Relaxed structures: Cmcm TiSi2(010) on Pm-3m Ca3SnO(100)

4 cells of TiSi2(010) on 2 of Ca3SnO(100), with [10-1] along [001]; the film is strained by −3.5% and −4.6% in the plane and +2.5% along its normal. The learned potential PET-MAD placed the film on the substrate, for up to three pairs of terminations. DFT then relaxed up to 6 Å on each side of the interface, with the rest of the substrate held and the rest of the film rigid, and the same atoms of each slab alone.

The interface (30 Ca, 10 O, 32 Si, 10 Sn and 16 Ti atoms), relaxed in r2SCAN+rVV10:
98
Lattice="0 4.8088 0 -9.6175 0 0 0 0 51.2" pbc="T T F"
O -2.347 2.407 6.78
Ca -0.239 2.405 6.83
Ca -2.869 4.805 6.795
Sn -0.009 0.001 8.909
Ca -6.953 2.404 9.012
Ca -2.686 2.403 9.066
Sn -4.825 0 9.243
Ca -0.005 2.406 11.345
Ca -7.229 0.001 11.432
O -7.233 2.403 11.42
Ca -2.39 0.001 11.471
O -2.388 2.403 11.497
Ca -4.811 2.406 11.56
Sn -4.809 0 13.857
Sn 0 0 13.857
Ca -7.213 2.404 13.857
Ca -2.404 2.404 13.857
Ca -7.213 0 16.262
Ca -2.404 0 16.262
O -7.213 2.404 16.262
Ca -4.809 2.404 16.262
O -2.404 2.404 16.262
Ca 0 2.404 16.262
Sn -4.809 0 18.666
Sn 0 0 18.666
Ca -7.213 2.404 18.666
Ca -2.404 2.404 18.666
Ca -7.213 0 21.07
Ca -2.404 0 21.07
O -7.213 2.404 21.07
Ca -4.809 2.404 21.07
O -2.404 2.404 21.07
Ca 0 2.404 21.07
Sn -4.809 0 23.475
Sn 0 0 23.475
Ca -7.213 2.404 23.475
Ca -2.404 2.404 23.475
O -2.412 2.403 25.716
Ca -7.209 4.807 25.737
O -7.201 2.403 25.828
Ca -4.7 2.404 25.95
Ca -0.116 2.403 25.875
Ca -2.419 4.808 26.089
Ca -7.291 2.402 28.142
Sn -9.502 4.805 28.125
Sn -4.932 0 28.265
Ca -0.936 2.401 29.896
Ca -4.755 2.408 30.314
Ca -7.374 4.803 30.331
O -7.126 2.398 30.585
Si -2.655 0.008 31.487
Ti -7.354 2.397 32.496
Ti -2.604 2.417 32.712
Ti -0.34 4.74 32.698
Ti -4.835 0.039 32.821
Si -0.192 2.339 33.224
Si -7.402 4.803 33.153
Si -4.979 2.44 33.353
Si -1.533 1.014 34.639
Si -3.649 3.754 34.729
Si -6.239 1.189 34.848
Si -8.579 3.571 34.79
Ti -8.654 1.163 35.5
Ti -6.167 3.6 35.525
Ti -3.825 1.292 35.572
Ti -1.348 3.481 35.558
Si -4.994 0.003 37.543
Si -7.404 2.384 37.524
Si -7.405 4.788 37.542
Si -2.591 4.788 37.536
Si -0.195 4.765 37.533
Si -4.998 2.409 37.565
Si -2.59 2.384 37.561
Si -0.189 2.359 37.555
Ti -6.2 1.182 39.573
Ti -1.391 1.182 39.573
Ti -8.604 3.587 39.573
Ti -3.796 3.587 39.573
Si -8.604 1.182 40.239
Si -3.795 1.182 40.239
Si -6.2 3.587 40.239
Si -1.391 3.587 40.239
Si -7.4 2.382 41.883
Si -2.592 2.382 41.883
Si -4.996 4.787 41.883
Si -0.187 4.787 41.883
Ti -4.995 2.381 42.437
Ti -0.186 2.381 42.437
Ti -7.399 4.786 42.437
Ti -2.591 4.786 42.437
Si -8.603 1.179 44.508
Si -6.196 1.177 44.505
Si -3.794 1.179 44.508
Si -1.387 1.177 44.505
Si -8.6 3.582 44.505
Si -6.199 3.584 44.508
Si -3.791 3.582 44.505
Si -1.39 3.584 44.508

The slab of Pm-3m Ca3SnO(100) alone (30 Ca, 10 O and 10 Sn atoms), relaxed in r2SCAN+rVV10:
50
Lattice="0 4.8088 0 -9.6175 0 0 0 0 38.4" pbc="T T F"
O -2.347 2.407 7.317
Ca -2.869 4.805 7.332
Ca -0.239 2.405 7.367
Sn -0.009 0.001 9.446
Ca -6.953 2.404 9.549
Ca -2.686 2.403 9.603
Sn -4.825 0 9.78
Ca -0.005 2.406 11.882
Ca -7.229 0.001 11.969
Ca -2.39 0.001 12.008
O -7.233 2.403 11.957
O -2.388 2.403 12.034
Ca -4.811 2.406 12.097
Sn -4.809 0 14.394
Sn 0 0 14.394
Ca -7.213 2.404 14.394
Ca -2.404 2.404 14.394
Ca -7.213 0 16.799
Ca -2.404 0 16.799
O -7.213 2.404 16.799
Ca -4.809 2.404 16.799
O -2.404 2.404 16.799
Ca 0 2.404 16.799
Sn -4.809 0 19.203
Sn 0 0 19.203
Ca -7.213 2.404 19.203
Ca -2.404 2.404 19.203
Ca -7.213 0 21.607
Ca -2.404 0 21.607
O -7.213 2.404 21.607
Ca -4.809 2.404 21.607
O -2.404 2.404 21.607
Ca 0 2.404 21.607
Sn -4.809 0 24.012
Sn 0 0 24.012
Ca -7.213 2.404 24.012
Ca -2.404 2.404 24.012
Ca -0.003 2.405 26.31
Ca -7.209 0 26.399
Ca -2.405 0 26.427
O -7.198 2.404 26.377
O -2.415 2.404 26.428
Ca -4.807 2.405 26.519
Sn -0.026 0 28.615
Ca -7.498 2.405 28.8
Ca -2.138 2.405 28.841
Sn -4.782 0 28.926
Ca -7.653 0.001 31.035
Ca -5.037 2.405 30.971
O -7.143 2.404 31.066

The strained slab of Cmcm TiSi2(010) alone (32 Si and 16 Ti atoms), relaxed in r2SCAN+rVV10:
48
Lattice="0 4.8088 0 -9.6175 0 0 0 0 25.92" pbc="T T F"
Si -7.398 4.787 6.777
Si -2.589 4.786 6.834
Ti -7.398 2.383 7.467
Ti -2.589 2.382 7.484
Ti -5.001 4.787 7.476
Ti -0.178 4.786 7.477
Si -4.995 2.384 8.124
Si -0.183 2.38 8.124
Si -6.369 1.01 9.398
Si -1.556 1.008 9.399
Si -8.428 3.754 9.398
Si -3.622 3.757 9.399
Ti -8.689 1.268 10.327
Ti -3.881 1.27 10.325
Ti -6.107 3.496 10.327
Ti -1.298 3.494 10.325
Si -7.398 2.382 12.322
Si -2.589 2.382 12.321
Si -7.398 4.787 12.324
Si -4.993 4.787 12.322
Si -2.589 4.787 12.324
Si -0.185 4.786 12.322
Si -4.993 2.383 12.36
Si -0.185 2.381 12.36
Ti -6.196 1.18 14.364
Ti -1.387 1.18 14.364
Ti -8.6 3.584 14.364
Ti -3.792 3.584 14.364
Si -8.6 1.18 15.03
Si -3.792 1.18 15.03
Si -6.196 3.584 15.03
Si -1.387 3.584 15.03
Si -7.397 2.38 16.673
Si -2.588 2.38 16.673
Si -4.992 4.784 16.673
Si -0.183 4.784 16.673
Ti -4.991 2.379 17.228
Ti -0.182 2.379 17.228
Ti -7.395 4.784 17.228
Ti -2.587 4.784 17.228
Si -8.599 1.177 19.299
Si -6.192 1.175 19.296
Si -3.791 1.177 19.299
Si -1.383 1.175 19.296
Si -8.596 3.579 19.296
Si -6.195 3.582 19.299
Si -3.788 3.579 19.296
Si -1.386 3.582 19.299

The interface (30 Ca, 10 O, 32 Si, 10 Sn and 16 Ti atoms), relaxed in r2SCAN+rVV10:
98
Lattice="0 4.8088 0 -9.6175 0 0 0 0 51.84" pbc="T T F"
O -2.347 2.407 6.77
Ca -0.239 2.405 6.82
Ca -2.869 4.805 6.784
Sn -0.009 0.001 8.898
Ca -6.953 2.404 9.002
Ca -2.686 2.403 9.055
Sn -4.825 0 9.233
Ca -0.005 2.406 11.335
Ca -7.229 0.001 11.421
O -7.233 2.403 11.409
Ca -2.39 0.001 11.461
Ca -4.811 2.406 11.549
O -2.388 2.403 11.487
Sn -4.809 0 13.847
Sn 0 0 13.847
Ca -7.213 2.404 13.847
Ca -2.404 2.404 13.847
Ca -7.213 0 16.251
Ca -2.404 0 16.251
O -7.213 2.404 16.251
Ca -4.809 2.404 16.251
O -2.404 2.404 16.251
Ca 0 2.404 16.251
Sn -4.809 0 18.655
Sn 0 0 18.655
Ca -7.213 2.404 18.655
Ca -2.404 2.404 18.655
Ca -7.213 0 21.06
Ca -2.404 0 21.06
O -7.213 2.404 21.06
Ca -4.809 2.404 21.06
O -2.404 2.404 21.06
Ca 0 2.404 21.06
Sn -4.809 0 23.464
Sn 0 0 23.464
Ca -7.213 2.404 23.464
Ca -2.404 2.404 23.464
Ca -7.179 0 25.809
O -7.208 2.404 25.83
O -2.415 2.404 25.758
Ca -0.076 2.405 25.791
Ca -2.443 0 25.997
Ca -4.737 2.404 26.006
Sn -9.596 0 28.006
Ca -7.399 2.405 28.174
Sn -4.871 4.808 28.311
Ca -1.834 2.405 28.998
Ca -7.691 0 30.426
Ca -4.916 2.403 30.387
O -7.266 2.405 30.588
Si -2.536 2.402 32.238
Si -7.368 2.405 32.326
Si -5.035 4.805 32.66
Si -0.193 0.003 32.819
Ti -0.191 2.408 33.428
Ti -2.614 4.805 33.423
Ti -7.402 0.001 33.494
Ti -4.973 2.4 33.495
Si -8.606 1.203 35.434
Si -3.793 1.199 35.429
Si -1.395 1.203 35.417
Si -8.604 3.602 35.441
Si -6.198 3.605 35.445
Si -3.791 3.606 35.436
Si -1.393 3.608 35.41
Si -6.2 1.204 35.452
Ti -4.996 0 37.48
Ti -7.403 2.403 37.498
Ti -2.59 2.404 37.483
Ti -0.192 4.808 37.464
Si -7.402 0 38.099
Si -2.594 0 38.099
Si -4.998 2.404 38.099
Si -0.189 2.404 38.099
Si -6.198 1.199 39.718
Si -1.39 1.199 39.718
Si -8.603 3.604 39.718
Si -3.794 3.604 39.718
Ti -8.602 1.198 40.33
Ti -3.793 1.198 40.33
Ti -6.198 3.603 40.33
Ti -1.389 3.603 40.33
Si -7.399 2.402 42.344
Si -2.591 2.402 42.344
Si -4.995 4.807 42.344
Si -0.186 4.807 42.344
Si -4.995 2.401 42.352
Si -0.186 2.401 42.352
Si -7.399 4.806 42.352
Si -2.591 4.806 42.352
Ti -6.202 1.198 44.324
Ti -1.393 1.198 44.324
Ti -8.606 3.602 44.324
Ti -3.797 3.602 44.324
Si -8.606 1.198 45.012
Si -3.797 1.198 45.012
Si -6.202 3.602 45.012
Si -1.393 3.602 45.012

The strained slab of Cmcm TiSi2(010) alone (32 Si and 16 Ti atoms), relaxed in r2SCAN+rVV10:
48
Lattice="0 4.8088 0 -9.6175 0 0 0 0 25.6" pbc="T T F"
Si -7.431 2.403 6.648
Si -2.622 2.404 6.648
Si -5.027 4.808 6.646
Si -0.218 4.808 6.647
Ti -5.027 2.403 7.345
Ti -0.218 2.403 7.345
Ti -7.431 4.808 7.345
Ti -2.622 4.808 7.345
Si -8.634 1.201 9.329
Si -6.229 1.202 9.33
Si -3.825 1.201 9.329
Si -1.421 1.202 9.33
Si -8.634 3.606 9.33
Si -6.229 3.605 9.329
Si -3.825 3.606 9.33
Si -1.421 3.605 9.329
Ti -7.432 2.404 11.354
Ti -2.623 2.404 11.355
Ti -5.028 4.808 11.355
Ti -0.219 4.808 11.354
Si -5.028 2.404 11.996
Si -0.219 2.404 11.996
Si -7.433 4.808 11.996
Si -2.624 4.808 11.996
Si -6.229 1.199 13.616
Si -1.42 1.199 13.616
Si -8.633 3.603 13.616
Si -3.824 3.603 13.616
Ti -8.632 1.198 14.227
Ti -3.824 1.198 14.227
Ti -6.228 3.603 14.227
Ti -1.419 3.603 14.227
Si -7.43 2.402 16.242
Si -5.025 2.401 16.25
Si -2.621 2.402 16.242
Si -0.216 2.401 16.25
Si -7.429 4.806 16.25
Si -5.025 4.807 16.242
Si -2.621 4.806 16.25
Si -0.216 4.807 16.242
Ti -6.232 1.198 18.221
Ti -1.423 1.198 18.221
Ti -8.636 3.602 18.221
Ti -3.828 3.602 18.221
Si -8.636 1.198 18.91
Si -3.827 1.198 18.91
Si -6.232 3.602 18.91
Si -1.423 3.602 18.91

The interface (30 Ca, 10 O, 32 Si, 10 Sn and 16 Ti atoms), relaxed in r2SCAN+rVV10:
98
Lattice="0 4.8088 0 -9.6175 0 0 0 0 51.84" pbc="T T F"
O -2.347 2.407 6.75
Ca -0.239 2.405 6.8
Ca -2.869 4.805 6.764
Sn -0.009 0.001 8.878
Ca -6.953 2.404 8.982
Ca -2.686 2.403 9.036
Sn -4.825 0 9.213
Ca -0.005 2.406 11.315
Ca -7.229 0.001 11.402
Ca -2.39 0.001 11.441
O -7.233 2.403 11.389
Ca -4.811 2.406 11.529
O -2.388 2.403 11.467
Sn -4.809 0 13.827
Sn 0 0 13.827
Ca -7.213 2.404 13.827
Ca -2.404 2.404 13.827
Ca -7.213 0 16.231
Ca -2.404 0 16.231
O -7.213 2.404 16.231
Ca -4.809 2.404 16.231
O -2.404 2.404 16.231
Ca 0 2.404 16.231
Sn -4.809 0 18.636
Sn 0 0 18.636
Ca -7.213 2.404 18.636
Ca -2.404 2.404 18.636
Ca -7.213 0 21.04
Ca -2.404 0 21.04
O -7.213 2.404 21.04
Ca -4.809 2.404 21.04
O -2.404 2.404 21.04
Ca 0 2.404 21.04
Sn -4.809 0 23.444
Sn 0 0 23.444
Ca -7.213 2.404 23.444
Ca -2.404 2.404 23.444
Ca -7.169 0 25.834
O -7.196 2.403 25.782
O -2.419 2.403 25.84
Ca -0.017 2.403 25.765
Ca -4.798 2.402 25.95
Ca -2.447 4.807 25.873
Sn -0.029 0 27.948
Ca -7.427 2.415 28.286
Sn -4.76 4.802 28.335
Ca -2.212 2.4 28.392
O -7.245 2.328 30.387
Ca -7.814 0.059 30.802
Ca -5.163 2.4 30.833
Si -1.547 1.206 33.341
Si -3.945 3.615 33.444
Si -1.546 3.611 33.38
Si -8.778 1.207 33.521
Si -6.362 1.204 33.481
Si -3.945 1.206 33.462
Si -8.776 3.611 33.489
Si -6.364 3.619 33.48
Ti -5.161 0.003 35.544
Ti -0.35 0.005 35.547
Ti -2.753 2.408 35.529
Ti -7.563 2.413 35.562
Si -7.566 0.009 36.094
Si -2.754 0.002 36.055
Si -5.156 2.405 36.078
Si -0.351 2.412 36.068
Si -6.359 1.208 37.726
Si -1.554 1.206 37.706
Si -8.77 3.61 37.721
Si -3.953 3.613 37.708
Ti -8.765 1.207 38.381
Ti -3.957 1.207 38.381
Ti -6.361 3.611 38.381
Ti -1.552 3.611 38.381
Si -7.564 0.006 40.379
Si -5.159 0.005 40.39
Si -2.755 0.006 40.379
Si -0.35 0.005 40.39
Si -7.563 2.409 40.39
Si -5.159 2.41 40.379
Si -2.754 2.409 40.39
Si -0.35 2.41 40.379
Ti -6.362 1.207 42.349
Ti -1.553 1.207 42.349
Ti -8.766 3.611 42.349
Ti -3.957 3.611 42.349
Si -8.765 1.208 43.112
Si -3.957 1.208 43.112
Si -6.361 3.612 43.112
Si -1.552 3.612 43.112
Si -5.158 0.006 44.849
Si -0.349 0.006 44.849
Si -7.562 2.41 44.849
Si -2.753 2.41 44.849
Ti -7.562 0.005 45.106
Ti -2.754 0.005 45.106
Ti -5.158 2.409 45.106
Ti -0.349 2.409 45.106

The strained slab of Cmcm TiSi2(010) alone (32 Si and 16 Ti atoms), relaxed in r2SCAN+rVV10:
48
Lattice="0 4.8088 0 -9.6175 0 0 0 0 25.6" pbc="T T F"
Si -8.772 1.206 6.945
Si -6.368 1.206 6.89
Si -3.963 1.206 6.945
Si -1.559 1.206 6.891
Si -8.773 3.61 6.902
Si -6.368 3.61 6.945
Si -3.963 3.61 6.902
Si -1.559 3.61 6.945
Ti -5.166 0.004 9.083
Ti -0.357 0.004 9.084
Ti -7.57 2.408 9.083
Ti -2.761 2.408 9.083
Si -7.571 0.004 9.536
Si -2.762 0.004 9.536
Si -5.166 2.409 9.536
Si -0.357 2.408 9.536
Si -6.368 1.206 11.204
Si -1.56 1.206 11.204
Si -8.773 3.611 11.204
Si -3.964 3.611 11.204
Ti -8.773 1.206 11.906
Ti -3.964 1.206 11.906
Ti -6.368 3.611 11.906
Ti -1.559 3.611 11.906
Si -7.571 0.005 13.904
Si -5.166 0.004 13.915
Si -2.762 0.005 13.904
Si -0.357 0.004 13.915
Si -7.57 2.409 13.915
Si -5.166 2.409 13.904
Si -2.762 2.409 13.915
Si -0.358 2.409 13.904
Ti -6.369 1.206 15.874
Ti -1.56 1.206 15.874
Ti -8.773 3.611 15.874
Ti -3.964 3.611 15.874
Si -8.773 1.207 16.637
Si -3.964 1.207 16.637
Si -6.368 3.611 16.637
Si -1.559 3.611 16.637
Si -5.165 0.005 18.373
Si -0.356 0.005 18.373
Si -7.569 2.41 18.373
Si -2.761 2.41 18.373
Ti -7.57 0.004 18.63
Ti -2.761 0.004 18.63
Ti -5.165 2.408 18.63
Ti -0.356 2.408 18.63
